Relaxed structures from a DFT study of iPr-amd adsorbed on Si-terminated NiSi2(111)

They can include metastable forms and reference structures, such as a clean host or a free molecule. Learned potentials proposed many of the starting structures, and made any amorphous part.

A slab (C8H17N2Ni48Si96), relaxed in rev-vdW-DF2 with the first 72 atoms held:
171
Lattice="13.3188 0 0 -6.6594 11.5344 0 0 0 27.5" pbc="T T F"
Si 2.22 0 6
Si 8.879 0 6
Si -1.11 1.922 6
Si 5.549 1.922 6
Si 2.22 3.845 6
Si 8.879 3.845 6
Si -1.11 5.767 6
Si 5.55 5.767 6
Si -4.44 7.69 6
Si 2.22 7.69 6
Si -1.11 9.612 6
Si 5.55 9.612 6
Ni 4.44 0 6.785
Ni 11.099 0 6.785
Ni 1.11 1.922 6.785
Ni 7.769 1.922 6.785
Ni -2.22 3.845 6.785
Ni 4.44 3.845 6.785
Ni 1.11 5.767 6.785
Ni 7.769 5.767 6.785
Ni -2.22 7.69 6.785
Ni 4.44 7.69 6.785
Ni -5.549 9.612 6.785
Ni 1.11 9.612 6.785
Si 0 0 7.57
Si 6.659 0 7.57
Si 3.33 1.922 7.57
Si 9.989 1.922 7.57
Si 0 3.845 7.57
Si 6.659 3.845 7.57
Si -3.33 5.767 7.57
Si 3.33 5.767 7.57
Si 0 7.69 7.57
Si 6.659 7.69 7.57
Si -3.33 9.612 7.57
Si 3.33 9.612 7.57
Si 4.44 0 9.139
Si 11.099 0 9.139
Si 1.11 1.922 9.139
Si 7.769 1.922 9.139
Si -2.22 3.845 9.139
Si 4.44 3.845 9.139
Si 1.11 5.767 9.139
Si 7.769 5.767 9.139
Si -2.22 7.69 9.139
Si 4.44 7.69 9.139
Si -5.549 9.612 9.139
Si 1.11 9.612 9.139
Ni 0 0 9.924
Ni 6.659 0 9.924
Ni 3.33 1.922 9.924
Ni 9.989 1.922 9.924
Ni 0 3.845 9.924
Ni 6.659 3.845 9.924
Ni -3.33 5.767 9.924
Ni 3.33 5.767 9.924
Ni 0 7.69 9.924
Ni 6.659 7.69 9.924
Ni -3.33 9.612 9.924
Ni 3.33 9.612 9.924
Si 2.22 0 10.709
Si 8.879 0 10.709
Si -1.11 1.922 10.709
Si 5.549 1.922 10.709
Si 2.22 3.845 10.709
Si 8.879 3.845 10.709
Si -1.11 5.767 10.709
Si 5.55 5.767 10.709
Si -4.44 7.69 10.709
Si 2.22 7.69 10.709
Si -1.11 9.612 10.709
Si 5.55 9.612 10.709
Si -0.004 0.022 12.286
Si 6.673 0.023 12.272
Si 3.335 1.932 12.279
Si 9.994 1.934 12.278
Si 0.014 3.844 12.272
Si 6.654 3.843 12.286
Si -3.325 5.765 12.279
Si 3.333 5.775 12.275
Si 0.012 7.7 12.273
Si 6.657 7.7 12.278
Si -3.325 9.634 12.279
Si 3.332 9.625 12.276
Ni -1.091 5.756 13.034
Ni -1.09 9.643 13.031
Ni 2.219 0.018 13.063
Ni 8.888 0.01 13.074
Ni -1.116 1.948 13.093
Ni 5.543 1.914 13.095
Ni 8.877 3.843 13.065
Ni 2.229 3.852 13.074
Ni 5.546 5.774 13.068
Ni -4.44 7.699 13.052
Ni 2.224 7.698 13.069
Ni 5.546 9.623 13.068
Si -2.199 7.698 13.75
Si 7.768 5.765 13.837
Si -5.55 9.624 13.836
Si 11.101 0.012 13.864
Si 1.108 1.93 13.868
Si 7.767 1.925 13.87
Si 4.443 3.844 13.864
Si -2.233 3.87 13.896
Si 1.112 5.766 13.855
Si 4.437 7.694 13.856
Si 1.112 9.623 13.854
Si -2.232 11.519 13.895
Si -1.071 5.762 15.416
Si 5.55 5.771 15.447
Si -4.439 7.699 15.418
Si 2.22 7.699 15.449
Si -1.072 9.63 15.412
Si 5.55 9.626 15.448
Si 2.199 0.021 15.46
Si 8.889 0.021 15.458
Si 5.521 1.884 15.483
Si -1.136 1.976 15.482
Si 2.23 3.843 15.457
Si 8.857 3.84 15.462
Ni -2.145 7.697 15.989
Ni 7.776 5.787 16.138
Ni -5.543 9.61 16.137
Ni 11.108 0.029 16.174
Ni 7.746 1.91 16.18
Ni 1.09 1.952 16.178
Ni 4.45 3.833 16.175
Ni -2.266 3.931 16.224
Ni 1.13 5.768 16.169
Ni 4.438 7.698 16.167
Ni 1.129 9.629 16.167
Ni -2.267 11.461 16.223
Si 3.32 1.905 16.932
Si 9.978 1.957 16.934
Si -0.026 3.878 16.914
Si 6.675 3.869 16.902
Si 3.34 5.768 16.893
Si -0.008 7.697 16.888
Si 6.662 7.697 16.904
Si 3.339 9.629 16.892
Si -6.646 11.529 16.901
Si -0.027 11.516 16.911
Si -3.33 5.995 16.953
Si -3.331 9.4 16.956
H 9.358 4.504 18.659
N -3.498 6.492 18.742
N -3.504 8.894 18.743
H -3.98 10.879 18.664
C -3.449 7.693 19.362
H -1.606 4.71 19.502
C 9.59 5.2 19.49
C -3.743 10.183 19.494
H -1.624 10.69 19.504
H 7.512 5.721 19.873
H 7.501 9.649 19.874
C -2.485 4.599 20.152
C -2.503 10.791 20.157
H 3.978 0.333 20.305
H 10.664 3.52 20.294
C 8.335 5.183 20.365
C -4.998 10.191 20.368
H 8.02 4.136 20.49
H -5.32 11.236 20.497
C -3.337 7.692 20.866
H -2.254 5.026 21.138
H -2.266 10.361 21.14
H -2.793 6.811 21.209
H -2.801 8.576 21.211
H -4.328 7.686 21.336
H 8.494 5.599 21.368
H -4.838 9.772 21.369

A slab (C8H17N2Ni48Si96), relaxed in rev-vdW-DF2 with the first 72 atoms held:
171
Lattice="13.3188 0 0 -6.6594 11.5344 0 0 0 27.5" pbc="T T F"
Si 2.22 0 6
Si 8.879 0 6
Si -1.11 1.922 6
Si 5.549 1.922 6
Si 2.22 3.845 6
Si 8.879 3.845 6
Si -1.11 5.767 6
Si 5.55 5.767 6
Si -4.44 7.69 6
Si 2.22 7.69 6
Si -1.11 9.612 6
Si 5.55 9.612 6
Ni 4.44 0 6.785
Ni 11.099 0 6.785
Ni 1.11 1.922 6.785
Ni 7.769 1.922 6.785
Ni -2.22 3.845 6.785
Ni 4.44 3.845 6.785
Ni 1.11 5.767 6.785
Ni 7.769 5.767 6.785
Ni -2.22 7.69 6.785
Ni 4.44 7.69 6.785
Ni -5.549 9.612 6.785
Ni 1.11 9.612 6.785
Si 0 0 7.57
Si 6.659 0 7.57
Si 3.33 1.922 7.57
Si 9.989 1.922 7.57
Si 0 3.845 7.57
Si 6.659 3.845 7.57
Si -3.33 5.767 7.57
Si 3.33 5.767 7.57
Si 0 7.69 7.57
Si 6.659 7.69 7.57
Si -3.33 9.612 7.57
Si 3.33 9.612 7.57
Si 4.44 0 9.139
Si 11.099 0 9.139
Si 1.11 1.922 9.139
Si 7.769 1.922 9.139
Si -2.22 3.845 9.139
Si 4.44 3.845 9.139
Si 1.11 5.767 9.139
Si 7.769 5.767 9.139
Si -2.22 7.69 9.139
Si 4.44 7.69 9.139
Si -5.549 9.612 9.139
Si 1.11 9.612 9.139
Ni 0 0 9.924
Ni 6.659 0 9.924
Ni 3.33 1.922 9.924
Ni 9.989 1.922 9.924
Ni 0 3.845 9.924
Ni 6.659 3.845 9.924
Ni -3.33 5.767 9.924
Ni 3.33 5.767 9.924
Ni 0 7.69 9.924
Ni 6.659 7.69 9.924
Ni -3.33 9.612 9.924
Ni 3.33 9.612 9.924
Si 2.22 0 10.709
Si 8.879 0 10.709
Si -1.11 1.922 10.709
Si 5.549 1.922 10.709
Si 2.22 3.845 10.709
Si 8.879 3.845 10.709
Si -1.11 5.767 10.709
Si 5.55 5.767 10.709
Si -4.44 7.69 10.709
Si 2.22 7.69 10.709
Si -1.11 9.612 10.709
Si 5.55 9.612 10.709
Si 0.012 0.013 12.274
Si 6.661 0.011 12.279
Si 3.337 1.934 12.277
Si 9.995 1.943 12.279
Si 0.012 3.865 12.272
Si 6.66 3.863 12.284
Si -3.326 5.775 12.278
Si 3.335 5.778 12.277
Si -0.006 7.687 12.285
Si 6.671 7.693 12.272
Si -3.328 9.62 12.274
Si 3.334 9.616 12.281
Ni -1.092 1.951 13.035
Ni 5.566 9.608 13.039
Ni 2.226 0.009 13.069
Ni 8.88 0.013 13.058
Ni 5.556 1.932 13.073
Ni 2.229 3.853 13.069
Ni 8.879 3.86 13.064
Ni -1.119 5.756 13.093
Ni 5.547 5.791 13.084
Ni -4.433 7.697 13.072
Ni 2.218 7.69 13.06
Ni -1.115 9.618 13.062
Si 11.117 0.013 13.772
Si 1.109 9.615 13.83
Si 4.44 0.005 13.857
Si 1.108 1.932 13.854
Si 7.777 1.934 13.864
Si 11.085 3.826 13.907
Si 4.444 3.855 13.855
Si 1.108 5.769 13.86
Si 7.77 5.771 13.865
Si -2.218 7.69 13.858
Si 4.43 7.714 13.881
Si -5.547 9.613 13.853
Si 2.223 0.01 15.449
Si 8.886 0.021 15.438
Si -1.084 1.938 15.424
Si 2.231 3.862 15.448
Si -1.109 9.617 15.441
Si 5.585 9.614 15.422
Si 5.562 1.929 15.454
Si 8.865 3.858 15.463
Si -1.14 5.729 15.478
Si 5.527 5.818 15.466
Si -4.433 7.692 15.453
Si 2.199 7.688 15.454
Ni 11.163 0.013 16.02
Ni 1.115 9.634 16.122
Ni 4.443 0.007 16.168
Ni 1.127 1.937 16.165
Ni 7.789 1.92 16.179
Ni 11.053 3.77 16.239
Ni 4.448 3.869 16.162
Ni 1.089 5.758 16.167
Ni 7.752 5.794 16.172
Ni -2.211 7.681 16.166
Ni 4.4 7.762 16.2
Ni -5.53 9.616 16.167
Si -0.005 0.008 16.893
Si 6.668 0.003 16.913
Si 3.339 1.938 16.891
Si -0.011 3.832 16.889
Si 6.66 3.85 16.878
Si 3.32 5.797 16.916
Si 9.983 5.76 16.917
Si 0.013 7.714 16.892
Si 6.635 7.72 16.91
Si -3.319 9.613 16.89
Si 3.335 9.803 16.925
Si 9.983 1.694 17.081
H 2.466 8.294 18.566
H 9.096 3.78 18.695
N 3.195 10.197 18.719
N 9.949 1.066 18.901
H -1.69 3.393 19.125
C 2.805 8.913 19.419
C 3.39 11.348 19.406
H 4.885 8.24 19.519
H 7.923 2.762 19.576
C 8.917 3.227 19.628
H 0.79 9.64 19.778
C 9.997 2.187 19.91
C 11.387 2.812 20.027
H 3.682 7.036 20.004
C 3.94 8.105 20.064
H -1.145 2.054 20.155
C 1.571 9.071 20.305
H 8.919 3.966 20.445
H 1.169 8.071 20.526
H 9.729 1.754 20.878
H -1.903 3.496 20.889
C 3.78 11.203 20.864
H 11.265 0.35 21.102
H 4.098 8.338 21.127
H 4.121 10.19 21.065
H 1.788 9.56 21.264
H 2.949 11.427 21.549

A slab (C8H17N2Ni48Si96), relaxed in rev-vdW-DF2 with the first 72 atoms held:
171
Lattice="13.3188 0 0 -6.6594 11.5344 0 0 0 27.5" pbc="T T F"
Si 2.22 0 6
Si 8.879 0 6
Si -1.11 1.922 6
Si 5.549 1.922 6
Si 2.22 3.845 6
Si 8.879 3.845 6
Si -1.11 5.767 6
Si 5.55 5.767 6
Si -4.44 7.69 6
Si 2.22 7.69 6
Si -1.11 9.612 6
Si 5.55 9.612 6
Ni 4.44 0 6.785
Ni 11.099 0 6.785
Ni 1.11 1.922 6.785
Ni 7.769 1.922 6.785
Ni -2.22 3.845 6.785
Ni 4.44 3.845 6.785
Ni 1.11 5.767 6.785
Ni 7.769 5.767 6.785
Ni -2.22 7.69 6.785
Ni 4.44 7.69 6.785
Ni -5.549 9.612 6.785
Ni 1.11 9.612 6.785
Si 0 0 7.57
Si 6.659 0 7.57
Si 3.33 1.922 7.57
Si 9.989 1.922 7.57
Si 0 3.845 7.57
Si 6.659 3.845 7.57
Si -3.33 5.767 7.57
Si 3.33 5.767 7.57
Si 0 7.69 7.57
Si 6.659 7.69 7.57
Si -3.33 9.612 7.57
Si 3.33 9.612 7.57
Si 4.44 0 9.139
Si 11.099 0 9.139
Si 1.11 1.922 9.139
Si 7.769 1.922 9.139
Si -2.22 3.845 9.139
Si 4.44 3.845 9.139
Si 1.11 5.767 9.139
Si 7.769 5.767 9.139
Si -2.22 7.69 9.139
Si 4.44 7.69 9.139
Si -5.549 9.612 9.139
Si 1.11 9.612 9.139
Ni 0 0 9.924
Ni 6.659 0 9.924
Ni 3.33 1.922 9.924
Ni 9.989 1.922 9.924
Ni 0 3.845 9.924
Ni 6.659 3.845 9.924
Ni -3.33 5.767 9.924
Ni 3.33 5.767 9.924
Ni 0 7.69 9.924
Ni 6.659 7.69 9.924
Ni -3.33 9.612 9.924
Ni 3.33 9.612 9.924
Si 2.22 0 10.709
Si 8.879 0 10.709
Si -1.11 1.922 10.709
Si 5.549 1.922 10.709
Si 2.22 3.845 10.709
Si 8.879 3.845 10.709
Si -1.11 5.767 10.709
Si 5.55 5.767 10.709
Si -4.44 7.69 10.709
Si 2.22 7.69 10.709
Si -1.11 9.612 10.709
Si 5.55 9.612 10.709
Si 6.663 0.008 12.275
Si 3.342 1.933 12.273
Si 9.988 1.933 12.278
Si 0.005 3.867 12.279
Si 6.663 3.858 12.276
Si -3.333 5.789 12.286
Si 3.344 5.79 12.272
Si 0.006 7.699 12.279
Si 6.665 7.701 12.278
Si -3.315 9.612 12.271
Si 3.325 9.611 12.286
Si -6.654 11.533 12.279
Ni 2.24 3.876 13.031
Ni -4.42 11.524 13.033
Ni 8.876 0.007 13.067
Ni -1.11 1.932 13.052
Ni 5.554 1.931 13.069
Ni 8.877 3.856 13.068
Ni -1.11 5.785 13.063
Ni 5.559 5.777 13.074
Ni -4.445 7.716 13.094
Ni 2.214 7.682 13.094
Ni -1.1 9.62 13.074
Ni 5.548 9.61 13.065
Si 1.131 1.931 13.75
Si -2.22 3.857 13.838
Si 4.439 11.533 13.837
Si 4.442 -0.001 13.855
Si 7.768 1.928 13.856
Si 4.442 3.856 13.853
Si 1.098 5.752 13.894
Si 7.772 5.78 13.864
Si -2.221 7.697 13.868
Si 4.438 7.692 13.87
Si -5.562 9.638 13.897
Si 1.113 9.612 13.864
Si 8.881 0.004 15.447
Si -1.109 1.932 15.419
Si 5.551 1.932 15.449
Si 2.259 3.863 15.412
Si 8.882 3.86 15.448
Si -4.4 11.53 15.416
Si -1.13 5.789 15.461
Si 5.56 5.788 15.457
Si -4.465 7.744 15.482
Si 2.193 7.652 15.482
Si -1.099 9.611 15.457
Si 5.529 9.608 15.462
Ni 1.187 1.93 15.99
Ni 11.107 0.02 16.137
Ni -2.211 3.844 16.14
Ni 4.461 0.001 16.169
Ni 7.769 1.932 16.167
Ni 4.46 3.862 16.167
Ni 1.064 5.694 16.221
Ni 7.78 5.797 16.175
Ni -2.239 7.72 16.178
Ni 4.418 7.678 16.18
Ni 1.121 9.601 16.174
Ni -5.595 9.699 16.225
Si 6.671 0.001 16.893
Si 3.323 1.93 16.888
Si 9.992 1.931 16.904
Si 6.669 3.863 16.892
Si 3.304 5.75 16.91
Si -3.314 5.763 16.901
Si -0.009 7.673 16.931
Si 6.649 7.725 16.934
Si -3.355 9.646 16.914
Si 3.346 9.636 16.9
Si -0.001 0.231 16.955
Si 0 3.633 16.956
N -0.184 0.729 18.743
N -0.169 3.131 18.746
H -0.544 5.139 18.664
H 6.047 10.267 18.652
C -0.149 1.93 19.365
C -0.349 4.431 19.495
H 1.785 4.854 19.485
H -4.942 10.483 19.493
C 6.255 10.967 19.487
H 4.163 11.448 19.848
H 10.868 4.006 19.873
C 0.922 4.97 20.157
C -5.814 10.393 20.158
H 0.79 6.047 20.342
H 7.34 9.32 20.342
C 4.989 10.918 20.345
C -1.607 4.514 20.364
H -1.877 5.575 20.474
H 4.689 9.864 20.452
C -0.119 1.928 20.873
H 1.161 4.497 21.119
H -5.569 10.857 21.123
H 0.384 1.037 21.25
H 12.18 1.944 21.28
H 0.412 2.801 21.251
H -1.474 4.102 21.372
H 5.124 11.325 21.355

A slab (C8H17N2Ni48Si96), relaxed in rev-vdW-DF2 with the first 72 atoms held:
171
Lattice="13.3188 0 0 -6.6594 11.5344 0 0 0 27.5" pbc="T T F"
Si 2.22 0 6
Si 8.879 0 6
Si -1.11 1.922 6
Si 5.549 1.922 6
Si 2.22 3.845 6
Si 8.879 3.845 6
Si -1.11 5.767 6
Si 5.55 5.767 6
Si -4.44 7.69 6
Si 2.22 7.69 6
Si -1.11 9.612 6
Si 5.55 9.612 6
Ni 4.44 0 6.785
Ni 11.099 0 6.785
Ni 1.11 1.922 6.785
Ni 7.769 1.922 6.785
Ni -2.22 3.845 6.785
Ni 4.44 3.845 6.785
Ni 1.11 5.767 6.785
Ni 7.769 5.767 6.785
Ni -2.22 7.69 6.785
Ni 4.44 7.69 6.785
Ni -5.549 9.612 6.785
Ni 1.11 9.612 6.785
Si 0 0 7.57
Si 6.659 0 7.57
Si 3.33 1.922 7.57
Si 9.989 1.922 7.57
Si 0 3.845 7.57
Si 6.659 3.845 7.57
Si -3.33 5.767 7.57
Si 3.33 5.767 7.57
Si 0 7.69 7.57
Si 6.659 7.69 7.57
Si -3.33 9.612 7.57
Si 3.33 9.612 7.57
Si 4.44 0 9.139
Si 11.099 0 9.139
Si 1.11 1.922 9.139
Si 7.769 1.922 9.139
Si -2.22 3.845 9.139
Si 4.44 3.845 9.139
Si 1.11 5.767 9.139
Si 7.769 5.767 9.139
Si -2.22 7.69 9.139
Si 4.44 7.69 9.139
Si -5.549 9.612 9.139
Si 1.11 9.612 9.139
Ni 0 0 9.924
Ni 6.659 0 9.924
Ni 3.33 1.922 9.924
Ni 9.989 1.922 9.924
Ni 0 3.845 9.924
Ni 6.659 3.845 9.924
Ni -3.33 5.767 9.924
Ni 3.33 5.767 9.924
Ni 0 7.69 9.924
Ni 6.659 7.69 9.924
Ni -3.33 9.612 9.924
Ni 3.33 9.612 9.924
Si 2.22 0 10.709
Si 8.879 0 10.709
Si -1.11 1.922 10.709
Si 5.549 1.922 10.709
Si 2.22 3.845 10.709
Si 8.879 3.845 10.709
Si -1.11 5.767 10.709
Si 5.55 5.767 10.709
Si -4.44 7.69 10.709
Si 2.22 7.69 10.709
Si -1.11 9.612 10.709
Si 5.55 9.612 10.709
Si 0.009 0.006 12.266
Si 6.669 0.008 12.284
Si 3.35 1.932 12.283
Si 9.991 1.933 12.284
Si 0.011 3.86 12.267
Si 6.667 3.858 12.283
Si -3.33 5.772 12.285
Si 3.332 5.786 12.278
Si 0.002 7.698 12.272
Si 6.663 7.703 12.273
Si -3.329 9.614 12.278
Si 3.331 9.627 12.282
Ni -1.093 1.932 13.044
Ni 2.221 0.005 13.058
Ni 8.881 0.014 13.077
Ni 5.577 1.931 13.081
Ni 8.876 3.845 13.082
Ni 2.226 3.855 13.059
Ni -1.102 5.773 13.064
Ni 5.55 5.788 13.053
Ni 2.213 7.707 13.073
Ni 8.874 7.692 13.074
Ni -1.109 9.61 13.052
Ni 5.558 9.623 13.067
Si 4.449 0.004 13.828
Si 11.103 0.007 13.841
Si 1.121 1.928 13.842
Si -2.217 3.849 13.839
Si 4.453 3.853 13.837
Si 7.783 1.924 13.926
Si 1.112 5.774 13.854
Si 7.76 5.765 13.868
Si -2.222 7.691 13.854
Si 4.435 7.7 13.855
Si -5.547 9.614 13.86
Si 1.099 9.628 13.87
Si 2.216 0.002 15.432
Si -1.072 1.932 15.398
Si 2.227 3.856 15.432
Si -1.106 5.785 15.443
Si 5.531 5.807 15.443
Si -1.131 9.591 15.442
Si 5.556 9.61 15.448
Si 5.582 1.928 15.478
Si 8.872 3.859 15.476
Si 2.206 7.722 15.454
Si 8.867 7.678 15.458
Si 2.224 11.528 15.47
Ni 11.123 0.001 16.141
Ni -2.203 3.861 16.14
Ni 4.452 3.861 16.122
Ni -2.228 11.531 16.108
Ni 1.118 1.932 16.159
Ni 1.115 5.782 16.163
Ni 7.738 5.758 16.173
Ni -2.232 7.681 16.166
Ni 4.423 7.716 16.167
Ni -5.545 9.61 16.172
Ni 1.078 9.644 16.178
Ni 7.821 1.917 16.277
Si 10.084 1.929 16.797
Si 0.012 0.004 16.883
Si 3.345 1.937 16.877
Si 0.009 3.857 16.876
Si 3.335 5.769 16.877
Si 9.976 5.769 16.925
Si -0.007 7.709 16.911
Si 6.649 7.685 16.923
Si -3.32 9.628 16.892
Si 3.312 9.63 16.931
Si 6.61 0.039 16.982
Si 6.649 3.83 16.991
C 7.522 1.912 18.442
N 6.673 0.713 18.568
N 6.851 3.21 18.594
H -1.06 9.789 19.136
H 9.239 0.812 19.209
H 9.464 2.593 19.206
H 5.354 5.46 19.16
H 4.01 0.236 19.429
C 8.738 1.78 19.36
H 4.448 3.986 19.576
H 7.842 5.609 19.607
H 0.594 9.889 19.796
C 6.142 0.234 19.859
C 6.609 3.848 19.906
C 5.292 4.623 19.876
C -0.439 10.244 19.927
H 4.625 1.806 19.99
C 4.713 0.719 20.124
C 7.748 4.784 20.331
H 8.434 1.83 20.421
H 8.715 4.27 20.385
H 6.514 3.036 20.649
H 6.796 0.641 20.65
H 5.082 5.054 20.866
H -0.822 9.882 20.892
H 4.407 0.468 21.152
H 7.534 5.218 21.32
